Relaxed structures from a DFT study of an N vacancy near the interface of SiO2 on the polar faces of GaN

They can include metastable forms and reference structures, such as a clean host or a free molecule. Learned potentials proposed many of the starting structures, and made any amorphous part.

A reaction's end (Ga79H7N74O73Si33, charge +2), relaxed in r2SCAN:
266
Lattice="11.4786 0 0 -0.4415 11.4701 0 0.483 -0.349 25.1699" pbc="T T T"
N 2.29 8.841 0.433
N 8.446 7.19 0.509
N 4.581 11.103 0.587
N 9.366 4.174 0.693
N 6.235 4.875 0.742
N 3.213 5.727 0.705
N 0.104 6.473 0.705
N 5.397 8.003 0.673
N 1.872 0.449 0.843
N 0.998 3.463 0.833
N 10.693 9.553 0.828
N 7.707 10.346 0.845
N 10.298 1.181 0.903
N 7.179 1.92 0.892
N 4.096 2.718 0.959
Ga 7.999 5.42 1.249
Ga 1.869 7.052 1.236
Ga 10.238 7.723 1.232
Ga 4.063 9.34 1.193
Ga 3.707 0.875 1.315
Ga 11.107 4.729 1.335
Ga 7.181 8.538 1.3
Ga 1.014 10.08 1.299
Ga 6.74 0.106 1.359
Ga 8.958 2.424 1.415
Ga 2.749 3.991 1.416
Ga 4.985 6.197 1.355
Ga 0.55 1.699 1.473
Ga 5.864 3.181 1.514
Ga 9.439 10.882 1.481
N 1.886 7.03 3.233
N 10.235 7.762 3.245
N 4.081 9.306 3.209
N 6.729 0.113 3.334
N 3.665 0.881 3.314
N 11.127 4.706 3.306
N 8.039 5.48 3.25
N 4.972 6.245 3.309
N 7.168 8.522 3.265
N 1.006 10.058 3.28
N 0.567 1.671 3.403
N 8.928 2.431 3.38
N 5.85 3.182 3.438
N 2.749 3.967 3.359
N 9.398 10.834 3.423
Ga 1.9 0.376 3.922
Ga 9.355 4.23 3.942
Ga 3.202 5.756 3.926
Ga 0.113 6.5 3.86
Ga 8.479 7.245 3.898
Ga 5.396 8.037 3.905
Ga 2.341 8.796 3.892
Ga 10.726 9.529 3.915
Ga 7.602 10.3 3.931
Ga 4.523 11.069 3.936
Ga 10.272 1.174 3.983
Ga 7.17 1.888 3.991
Ga 4.065 2.668 3.979
Ga 0.985 3.465 3.973
Ga 6.298 4.985 3.967
N 1.882 0.381 5.892
N 10.266 1.168 5.945
N 7.152 1.895 5.944
N 4.058 2.678 5.945
N 0.982 3.444 5.918
N 9.348 4.234 5.913
N 6.287 4.985 5.934
N 3.215 5.742 5.887
N 0.123 6.487 5.851
N 8.473 7.253 5.879
N 5.413 8.03 5.902
N 2.349 8.799 5.871
N 10.727 9.543 5.925
N 7.591 10.297 5.907
N 4.519 11.07 5.92
Ga 10.247 7.722 6.426
Ga 9.351 10.842 6.436
Ga 6.722 0.111 6.55
Ga 3.636 0.882 6.538
Ga 0.577 1.659 6.538
Ga 8.913 2.442 6.518
Ga 5.834 3.197 6.537
Ga 2.734 3.977 6.54
Ga 11.131 4.702 6.507
Ga 1.896 7.013 6.479
Ga 1.05 10.078 6.474
Ga 8.031 5.493 6.578
Ga 4.963 6.251 6.559
Ga 7.173 8.521 6.556
Ga 4.102 9.291 6.558
N 1.913 7.021 8.419
N 10.252 7.745 8.424
N 9.365 10.818 8.432
N 6.737 0.106 8.526
N 3.615 0.875 8.504
N 0.58 1.642 8.509
N 8.897 2.429 8.463
N 5.819 3.204 8.5
N 2.696 3.989 8.495
N 11.117 4.687 8.466
N 4.967 6.25 8.544
N 1.02 10.08 8.511
N 8.019 5.502 8.584
N 7.202 8.518 8.564
N 4.107 9.285 8.558
Ga 10.713 9.545 8.64
Ga 10.25 1.156 8.995
Ga 0.157 6.482 8.975
Ga 7.134 1.922 9.11
Ga 4.022 2.702 9.057
Ga 9.353 4.194 9.106
Ga 2.31 8.76 9.13
Ga 4.514 11.107 9.118
Ga 1.879 0.386 9.222
Ga 0.956 3.433 9.17
Ga 6.237 4.957 9.217
Ga 3.191 5.747 9.177
Ga 8.536 7.264 9.221
Ga 5.445 7.999 9.195
Ga 7.637 10.314 9.16
N 0.159 6.519 10.838
N 10.221 1.099 10.878
N 3.937 2.723 10.95
N 7.095 1.935 11.07
N 9.336 4.146 11.067
N 3.179 5.757 11.112
N 2.312 8.779 11.086
N 7.724 10.345 11.119
N 4.498 11.123 11.119
N 0.862 3.406 11.203
N 6.157 4.914 11.248
N 5.463 8.027 11.247
N 1.879 0.364 11.271
Ga 4.068 9.318 11.486
Ga 8.908 2.327 11.634
Ga 11.085 4.822 11.591
Ga 10.166 7.488 11.618
Ga 6.746 0.162 11.702
Ga 3.694 1.012 11.742
Ga 0.408 1.558 11.742
Ga 5.657 3.061 11.74
Ga 2.679 3.977 11.801
Ga 7.924 5.149 11.84
Ga 1.821 6.983 11.794
Ga 9.491 10.899 11.77
Ga 4.863 6.235 11.986
Ga 7.098 8.744 11.992
N 10.69 9.374 12.047
Ga 1.129 10.025 12.008
O 10.538 6.057 12.999
H 10.652 9.359 13.079
O 11.028 0.494 13.21
O 4.887 2.048 13.229
H 2.695 3.915 13.324
H 1.599 6.955 13.303
O 8.918 2.036 13.42
O 6.223 11.247 13.431
O 8.11 5.483 13.561
O 7.44 8.924 13.746
O 1.603 9.887 13.72
O 4.845 6.361 13.792
Si 9.849 1.026 14.266
Si 9.566 5.65 14.255
Si 7.128 10.385 14.443
O 8.584 11.137 14.65
Si 4.972 2.466 14.838
O 6.079 3.678 14.874
O 10.091 4.293 14.92
O 3.233 8.102 14.851
Si 2.493 9.532 15.005
O 3.661 10.66 15.024
Si 3.974 6.689 15.124
O 3.513 2.951 15.338
O 2.843 5.522 15.311
O 9.645 6.892 15.274
O 10.544 1.768 15.506
O 0.965 3.594 15.646
O 5.48 1.257 15.769
O 6.212 10.33 15.773
Si 10.882 3.302 15.941
Si 2.493 4.069 15.936
O 7.435 5.852 16.038
Si 4.822 11.139 16.048
Si 6.8 4.337 16.185
O 1.619 9.554 16.344
O 4.833 6.824 16.523
Si 8.555 6.985 16.471
O 7.912 3.3 16.718
O 8.233 8.566 16.679
O 10.566 9.873 16.854
O 5.637 4.483 17.303
O 10.357 3.474 17.471
O 2.607 4.157 17.517
Si 0.551 9.59 17.538
Si 9.093 9.679 17.52
O 4.313 10.84 17.541
O 8.2 11.018 17.696
Si 5.295 5.98 17.859
O 9.156 6.503 17.886
Si 8.837 3.25 18.065
O 0.559 8.159 18.311
O 0.957 10.794 18.557
O 6.63 6.484 18.671
O 8.651 1.859 18.84
Si 2.775 4.895 18.932
O 4.074 5.872 18.899
Si 8.09 0.354 19.016
O 9.45 9.226 19.036
Si 4.958 -0.161 19.083
O 8.345 4.403 19.097
Si 8.155 6.014 19.076
O 6.5 0.304 19.174
O 4.06 1.165 19.337
O 1.488 5.815 19.257
Si 1.02 7.319 19.625
O 2.991 3.68 19.949
O 4.111 10.039 20.031
Si 1.256 -0.107 20.079
O 1.675 1.447 20.251
Si 3.165 2.122 20.303
O 2.284 8.095 20.264
Si 9.497 10.127 20.396
O 8.228 11.118 20.359
O 8.613 6.662 20.47
O 10.772 11.104 20.537
O 11.253 7.156 20.67
Si 2.927 9.408 20.96
O 1.786 10.548 21.076
Si 9.793 7.384 21.316
O 9.507 8.969 21.509
O 3.942 2.213 21.714
O 5.362 0.046 22.308
O 3.269 8.952 22.492
Si 4.83 1.467 22.815
O 9.679 6.747 22.83
O 5.745 8.941 23.386
O 4.923 4.463 23.489
O 11.064 4.559 23.536
O 1.134 7.622 23.489
O 6.038 2.222 23.604
O 9.755 2.206 23.619
O 8.362 4.412 23.63
O 2.322 5.014 23.555
O 6.97 6.54 23.644
O 1.114 1.178 23.729
Ga 5.598 10.68 23.744
O 7.784 -0.262 23.805
O 4.266 6.899 23.789
O 8.314 8.613 23.839
Si 2.285 8.688 23.77
O 9.911 10.63 23.834
Ga 0.757 5.878 23.899
Si 8.526 7.025 23.931
O 1.601 10.171 23.879
O 3.703 0.98 23.955
Si 9.784 3.748 24.033
Ga 6.601 3.995 23.952
Ga 10.846 0.876 24.084
Si 3.772 5.367 24.07
Si 5.731 7.54 24.064
Si 2.298 0.252 24.244
Si 8.439 10.15 24.237
H 7.626 1.544 25.034
H 1.493 3.063 24.978
H 11.12 9.331 24.98
H 4.675 2.402 25.115

A reaction's end (Ga79H7N74O73Si33, charge +2), relaxed in r2SCAN:
266
Lattice="11.4786 0 0 -0.4415 11.4701 0 0.483 -0.349 25.1699" pbc="T T T"
N 2.296 8.867 0.44
N 8.453 7.223 0.518
N 4.588 11.132 0.598
N 9.374 4.204 0.71
N 3.217 5.756 0.723
N 0.111 6.501 0.721
N 5.406 8.032 0.689
N 6.243 4.904 0.753
N 10.704 9.583 0.831
N 7.716 10.37 0.844
N 1.882 0.482 0.852
N 10.308 1.209 0.911
N 7.189 1.948 0.899
N 1.005 3.493 0.852
N 4.104 2.748 0.97
Ga 10.247 7.755 1.245
Ga 4.067 9.369 1.205
Ga 3.716 0.905 1.329
Ga 8.007 5.453 1.263
Ga 1.874 7.083 1.256
Ga 7.192 8.567 1.318
Ga 1.024 10.11 1.31
Ga 6.752 0.133 1.367
Ga 8.97 2.452 1.428
Ga 2.757 4.021 1.435
Ga 11.116 4.761 1.355
Ga 4.991 6.225 1.368
Ga 0.559 1.728 1.49
Ga 5.874 3.209 1.522
Ga 9.448 10.91 1.484
N 4.085 9.339 3.222
N 6.745 0.145 3.341
N 3.677 0.916 3.326
N 11.14 4.746 3.326
N 8.053 5.519 3.269
N 4.979 6.279 3.322
N 1.892 7.067 3.253
N 10.246 7.798 3.252
N 7.183 8.557 3.284
N 1.019 10.091 3.283
N 0.578 1.705 3.42
N 8.943 2.463 3.393
N 5.863 3.216 3.445
N 2.761 4.003 3.378
N 9.411 10.869 3.418
Ga 1.911 0.403 3.939
Ga 3.208 5.797 3.944
Ga 0.117 6.544 3.888
Ga 8.501 7.285 3.924
Ga 5.405 8.072 3.91
Ga 2.344 8.834 3.919
Ga 10.738 9.565 3.926
Ga 7.626 10.34 3.948
Ga 4.537 11.102 3.942
Ga 10.282 1.197 4.002
Ga 7.183 1.922 3.997
Ga 4.078 2.702 3.988
Ga 0.994 3.5 3.989
Ga 9.37 4.263 3.953
Ga 6.308 5.021 3.972
N 1.897 0.408 5.904
N 7.167 1.937 5.949
N 0.993 3.49 5.936
N 9.369 4.269 5.927
N 6.301 5.027 5.943
N 3.223 5.791 5.909
N 0.126 6.54 5.883
N 8.505 7.301 5.917
N 5.42 8.069 5.906
N 2.348 8.838 5.9
N 10.745 9.585 5.898
N 7.623 10.345 5.92
N 4.539 11.108 5.925
N 10.28 1.191 5.962
N 4.077 2.718 5.953
Ga 3.65 0.917 6.534
Ga 0.593 1.691 6.532
Ga 8.932 2.473 6.518
Ga 5.853 3.236 6.543
Ga 2.752 4.017 6.539
Ga 11.146 4.757 6.525
Ga 1.895 7.055 6.512
Ga 10.282 7.814 6.497
Ga 7.179 8.574 6.539
Ga 1.024 10.109 6.533
Ga 9.401 10.85 6.503
Ga 6.745 0.151 6.551
Ga 8.051 5.528 6.568
Ga 4.976 6.294 6.566
Ga 4.106 9.332 6.559
N 6.756 0.157 8.528
N 3.648 0.927 8.501
N 0.606 1.68 8.501
N 8.912 2.477 8.465
N 5.848 3.254 8.513
N 2.727 4.035 8.492
N 11.138 4.739 8.499
N 1.902 7.055 8.473
N 10.292 7.836 8.489
N 7.192 8.579 8.548
N 1.038 10.124 8.52
N 9.409 10.849 8.464
N 8.039 5.532 8.591
N 4.986 6.291 8.562
N 4.122 9.328 8.562
Ga 10.268 1.2 8.978
Ga 0.149 6.526 9.045
Ga 7.158 1.964 9.117
Ga 4.05 2.748 9.05
Ga 0.992 3.463 9.14
Ga 9.377 4.224 9.117
Ga 8.523 7.319 9.088
Ga 2.324 8.818 9.128
Ga 10.761 9.638 9.116
Ga 7.665 10.371 9.148
Ga 4.537 11.152 9.113
Ga 1.915 0.42 9.196
Ga 6.261 5.003 9.225
Ga 3.206 5.788 9.181
Ga 5.451 8.048 9.199
N 10.243 1.2 10.865
N 3.978 2.781 10.944
N 0.062 6.565 10.983
N 7.121 1.982 11.087
N 0.919 3.429 11.149
N 9.375 4.172 11.093
N 3.182 5.805 11.122
N 2.338 8.811 11.094
N 10.776 9.572 11.136
N 7.725 10.407 11.115
N 4.516 11.17 11.109
Ga 10.052 7.778 11.233
N 1.925 0.414 11.277
N 6.21 4.976 11.301
N 5.477 8.068 11.256
Ga 4.084 9.371 11.487
Ga 11.132 4.79 11.585
Ga 6.759 0.205 11.712
Ga 3.723 1.063 11.739
Ga 0.45 1.588 11.654
Ga 8.934 2.349 11.665
Ga 5.687 3.103 11.741
Ga 9.534 10.94 11.658
Ga 2.707 4.01 11.786
Ga 7.986 5.188 11.85
Ga 1.828 7.05 11.771
Ga 1.057 10.057 11.92
Ga 4.873 6.289 11.996
Ga 7.104 8.816 11.987
O 10.934 0.275 13.166
O 4.886 2.049 13.204
H 2.677 3.96 13.309
H 1.627 6.934 13.308
O 8.959 1.973 13.438
O 8.631 5.753 13.39
O 6.184 11.239 13.429
O 11.23 5.386 13.453
H 0.529 5.99 13.596
O 1.444 9.745 13.652
O 4.815 6.308 13.81
O 7.392 8.916 13.752
Si 9.839 0.892 14.264
Si 9.845 5.48 14.403
Si 7.055 10.363 14.463
Si 4.961 2.452 14.813
O 6.138 3.607 14.845
O 3.201 8.083 14.812
O 8.477 11.119 14.77
Si 2.385 9.486 14.928
O 3.527 10.652 14.938
O 9.876 4.071 15.135
Si 3.933 6.672 15.127
O 3.503 2.985 15.276
O 2.761 5.531 15.323
O 9.924 6.731 15.404
O 10.646 1.602 15.468
O 5.388 1.213 15.741
O 0.906 3.578 15.69
O 6.07 10.261 15.747
Si 2.456 4.049 15.925
O 7.569 5.74 15.937
Si 10.861 3.114 16.02
Si 4.688 11.094 15.995
Si 6.854 4.262 16.168
O 1.558 9.493 16.295
O 4.808 6.795 16.517
Si 8.676 6.862 16.462
O 8.299 8.435 16.607
O 7.874 3.181 16.784
O 10.538 9.862 16.862
O 5.652 4.464 17.23
O 2.643 4.084 17.499
Si 0.528 9.567 17.521
Si 9.064 9.593 17.489
O 4.156 10.807 17.485
O 10.344 3.214 17.558
O 8.12 10.896 17.678
Si 5.294 5.932 17.835
O 9.181 6.384 17.911
Si 8.798 3.107 18.127
O 0.538 8.149 18.321
O 0.963 10.781 18.517
O 6.648 6.407 18.635
O 8.554 1.727 18.899
Si 2.764 4.841 18.91
O 4.088 5.789 18.889
Si 4.848 -0.21 19.029
Si 7.997 0.216 19.005
O 9.393 9.115 19.003
O 6.407 0.178 19.109
O 8.342 4.304 19.13
Si 8.156 5.918 19.088
O 1.475 5.778 19.165
O 4.008 1.149 19.302
Si 1 7.261 19.603
O 2.909 3.636 19.948
Si 1.195 -0.163 20.05
O 3.994 10.016 20.001
O 1.65 1.373 20.289
Si 3.125 2.082 20.303
O 2.274 7.994 20.271
Si 9.445 10.041 20.348
O 8.122 10.96 20.342
O 10.678 11.082 20.413
O 8.6 6.585 20.479
O 11.241 7.057 20.648
Si 2.851 9.346 20.951
O 1.642 10.416 21.057
Si 9.791 7.317 21.309
O 9.538 8.909 21.479
O 3.943 2.2 21.688
O 5.351 0.05 22.317
O 3.245 8.936 22.479
Si 4.833 1.482 22.809
O 9.674 6.731 22.84
O 5.74 8.964 23.401
O 4.918 4.473 23.513
O 1.112 7.656 23.513
O 6.048 2.242 23.582
O 9.761 2.23 23.634
O 8.364 4.427 23.644
O 11.073 4.578 23.552
O 2.325 5.049 23.567
O 1.122 1.205 23.735
O 6.976 6.567 23.659
O 7.789 -0.24 23.806
O 4.277 6.918 23.803
O 8.333 8.638 23.824
Si 2.28 8.709 23.781
Ga 5.604 10.705 23.757
O 9.918 10.659 23.829
Ga 0.757 5.904 23.919
Si 8.531 7.051 23.941
O 1.63 10.207 23.882
O 3.708 1.026 23.961
Si 9.79 3.772 24.049
Ga 6.604 4.011 23.961
Ga 10.855 0.902 24.096
Si 3.775 5.391 24.089
Si 5.737 7.565 24.082
Si 8.448 10.174 24.236
Si 2.309 0.287 24.257
H 7.643 1.572 25.041
H 1.5 3.095 24.997
H 11.132 9.354 24.983
H 4.67 2.432 25.124

A reaction's end (Ga79H7N74O73Si33, charge +2), relaxed in r2SCAN:
266
Lattice="11.4786 0 0 -0.4415 11.4701 0 0.483 -0.349 25.1699" pbc="T T T"
N 2.291 8.85 0.44
N 8.446 7.199 0.514
N 4.582 11.114 0.602
N 9.369 4.181 0.71
N 3.211 5.734 0.719
N 0.107 6.481 0.72
N 5.398 8.012 0.689
N 6.237 4.881 0.754
N 10.696 9.559 0.832
N 1.875 0.459 0.853
N 10.303 1.188 0.91
N 7.185 1.925 0.901
N 1 3.467 0.851
N 7.708 10.352 0.85
N 4.098 2.723 0.971
Ga 10.239 7.731 1.243
Ga 4.06 9.351 1.206
Ga 3.706 0.882 1.336
Ga 11.113 4.737 1.35
Ga 8.002 5.431 1.26
Ga 1.871 7.064 1.254
Ga 7.186 8.546 1.316
Ga 1.017 10.089 1.309
Ga 6.743 0.112 1.373
Ga 8.964 2.427 1.431
Ga 2.752 3.997 1.431
Ga 4.985 6.203 1.364
Ga 0.552 1.702 1.495
Ga 5.867 3.184 1.521
Ga 9.442 10.889 1.484
N 4.078 9.318 3.223
N 6.738 0.12 3.348
N 3.667 0.889 3.334
N 11.137 4.716 3.321
N 8.048 5.49 3.271
N 4.973 6.253 3.316
N 1.889 7.044 3.251
N 10.238 7.771 3.254
N 7.176 8.532 3.289
N 1.01 10.068 3.282
N 0.571 1.672 3.424
N 8.938 2.429 3.396
N 5.857 3.186 3.443
N 2.757 3.974 3.374
N 9.404 10.841 3.418
Ga 9.368 4.228 3.945
Ga 3.204 5.767 3.938
Ga 0.114 6.514 3.877
Ga 8.492 7.256 3.922
Ga 5.393 8.047 3.904
Ga 2.336 8.815 3.917
Ga 10.732 9.542 3.925
Ga 1.903 0.374 3.954
Ga 10.278 1.163 4.013
Ga 7.176 1.896 4.004
Ga 4.073 2.674 3.994
Ga 0.992 3.466 3.985
Ga 6.297 4.991 3.964
Ga 7.622 10.318 3.951
Ga 4.531 11.079 3.95
N 1.889 0.374 5.924
N 0.993 3.447 5.928
N 9.37 4.221 5.917
N 6.286 4.993 5.931
N 3.221 5.754 5.9
N 0.125 6.506 5.871
N 8.492 7.266 5.936
N 5.401 8.043 5.898
N 2.335 8.824 5.897
N 10.739 9.556 5.897
N 7.622 10.324 5.928
N 4.536 11.086 5.933
N 10.279 1.144 5.976
N 7.161 1.909 5.957
N 4.074 2.687 5.96
Ga 8.931 2.424 6.525
Ga 2.746 3.982 6.542
Ga 11.15 4.715 6.506
Ga 8.038 5.463 6.533
Ga 1.903 7.032 6.486
Ga 10.291 7.787 6.468
Ga 7.149 8.56 6.515
Ga 9.402 10.806 6.536
Ga 6.74 0.126 6.569
Ga 3.643 0.89 6.551
Ga 0.586 1.659 6.553
Ga 5.848 3.209 6.56
Ga 4.971 6.264 6.566
Ga 4.093 9.312 6.562
Ga 1.006 10.079 6.563
N 1.915 7.04 8.428
N 6.759 0.126 8.547
N 3.638 0.901 8.518
N 0.596 1.648 8.526
N 8.919 2.42 8.467
N 5.852 3.238 8.53
N 2.718 3.996 8.496
N 11.147 4.696 8.466
N 10.276 7.788 8.477
N 7.167 8.552 8.546
N 9.415 10.778 8.508
N 8.034 5.466 8.573
N 4.982 6.266 8.551
N 4.11 9.316 8.554
N 0.993 10.084 8.564
Ga 8.505 7.264 8.818
Ga 10.266 1.14 9.013
Ga 0.158 6.494 8.972
Ga 7.158 1.941 9.141
Ga 4.055 2.725 9.071
Ga 9.394 4.174 9.079
Ga 3.195 5.76 9.149
Ga 2.317 8.793 9.128
Ga 4.534 11.132 9.129
Ga 1.905 0.389 9.225
Ga 0.985 3.432 9.166
Ga 5.417 8.025 9.21
Ga 10.733 9.533 9.205
Ga 7.661 10.334 9.186
Ga 6.253 4.991 9.278
N 0.199 6.491 10.844
N 10.238 1.107 10.898
N 4.015 2.781 10.96
N 9.489 4.051 11.03
N 7.127 1.96 11.102
N 3.151 5.756 11.082
N 2.328 8.804 11.086
N 4.52 11.167 11.126
N 0.915 3.391 11.209
N 5.398 8.071 11.239
N 7.718 10.32 11.152
N 1.932 0.404 11.298
N 6.185 5.03 11.309
N 10.761 9.438 11.293
H 8.748 4.607 11.436
Ga 4.062 9.381 11.492
Ga 11.164 4.806 11.598
Ga 6.769 0.168 11.732
Ga 0.429 1.543 11.713
Ga 8.931 2.303 11.689
Ga 9.515 10.867 11.737
Ga 3.752 1.076 11.764
Ga 5.741 3.147 11.782
Ga 2.716 3.972 11.799
Ga 1.884 7.014 11.773
Ga 10.559 7.608 11.845
Ga 4.767 6.285 11.952
Ga 7.126 8.679 11.998
Ga 1.103 10.06 11.952
Ga 7.532 6.153 12.149
O 10.597 6.058 13.032
O 10.955 0.283 13.206
O 4.886 2.049 13.218
H 2.736 3.977 13.322
H 1.58 6.975 13.273
O 6.659 -0.141 13.474
O 8.961 1.969 13.458
O 8.221 5.185 13.476
O 1.45 9.762 13.686
O 4.855 6.377 13.777
O 7.336 8.947 13.778
Si 9.595 5.555 14.248
Si 9.844 0.91 14.294
Si 7.053 10.396 14.484
Si 4.952 2.444 14.827
O 3.21 8.098 14.82
O 8.505 11.115 14.787
O 6.061 3.65 14.859
O 10.158 4.234 14.925
Si 2.399 9.498 14.956
O 3.536 10.669 14.966
Si 3.96 6.693 15.113
O 9.583 6.843 15.212
O 3.5 2.946 15.315
O 2.834 5.516 15.284
O 10.627 1.681 15.472
O 0.988 3.55 15.676
O 5.411 1.227 15.767
O 6.079 10.29 15.775
Si 10.914 3.212 15.944
Si 2.502 4.064 15.932
O 7.379 5.845 15.961
Si 4.699 11.114 16.022
Si 6.777 4.322 16.16
O 1.566 9.505 16.319
Si 8.508 6.958 16.422
O 4.803 6.813 16.521
O 8.201 8.536 16.64
O 7.912 3.309 16.687
O 10.53 9.853 16.845
O 5.622 4.469 17.285
O 10.35 3.374 17.46
O 2.646 4.163 17.508
Si 0.515 9.572 17.526
Si 9.051 9.652 17.489
O 4.17 10.825 17.512
O 8.153 10.985 17.664
O 9.129 6.454 17.822
Si 5.279 5.962 17.852
Si 8.818 3.211 18.044
O 0.526 8.151 18.317
O 0.934 10.784 18.532
O 6.629 6.459 18.642
O 8.575 1.825 18.808
Si 2.768 4.886 18.934
O 4.078 5.853 18.915
Si 4.883 -0.178 19.046
Si 8.028 0.314 18.977
Si 8.154 5.984 19.043
O 9.39 9.19 19.008
O 6.437 0.25 19.1
O 8.352 4.373 19.078
O 1.473 5.804 19.228
O 4.024 1.168 19.323
Si 1.001 7.302 19.62
O 2.942 3.666 19.951
O 4.052 10.039 20.021
Si 1.212 -0.131 20.059
O 1.647 1.417 20.258
Si 3.131 2.108 20.304
O 2.273 8.061 20.258
O 8.164 11.084 20.325
O 8.616 6.639 20.43
Si 9.444 10.104 20.359
O 10.713 11.094 20.478
O 11.242 7.136 20.671
Si 2.884 9.388 20.955
O 1.71 10.496 21.063
Si 9.776 7.369 21.301
O 9.48 8.955 21.481
O 3.924 2.203 21.707
O 5.352 0.047 22.315
O 3.249 8.945 22.483
Si 4.821 1.473 22.813
O 9.652 6.742 22.816
O 5.731 8.953 23.405
O 4.919 4.469 23.504
O 1.121 7.634 23.505
O 6.034 2.23 23.594
O 9.759 2.216 23.63
O 8.359 4.418 23.646
O 11.058 4.576 23.552
O 2.32 5.025 23.564
O 1.115 1.187 23.736
O 6.962 6.55 23.655
O 7.782 -0.254 23.811
O 4.262 6.907 23.803
O 8.314 8.621 23.838
Si 2.281 8.695 23.777
O 9.908 10.639 23.837
Ga 5.595 10.695 23.758
Ga 0.757 5.888 23.916
Si 8.519 7.033 23.934
O 1.611 10.184 23.885
O 3.701 0.998 23.962
Si 9.783 3.758 24.049
Ga 6.598 3.998 23.962
Ga 10.848 0.884 24.095
Si 3.769 5.375 24.084
Si 5.726 7.551 24.081
Si 8.438 10.157 24.242
Si 2.3 0.265 24.256
H 7.638 1.546 25.044
H 1.495 3.062 24.997
H 11.125 9.332 24.984
H 4.668 2.401 25.125
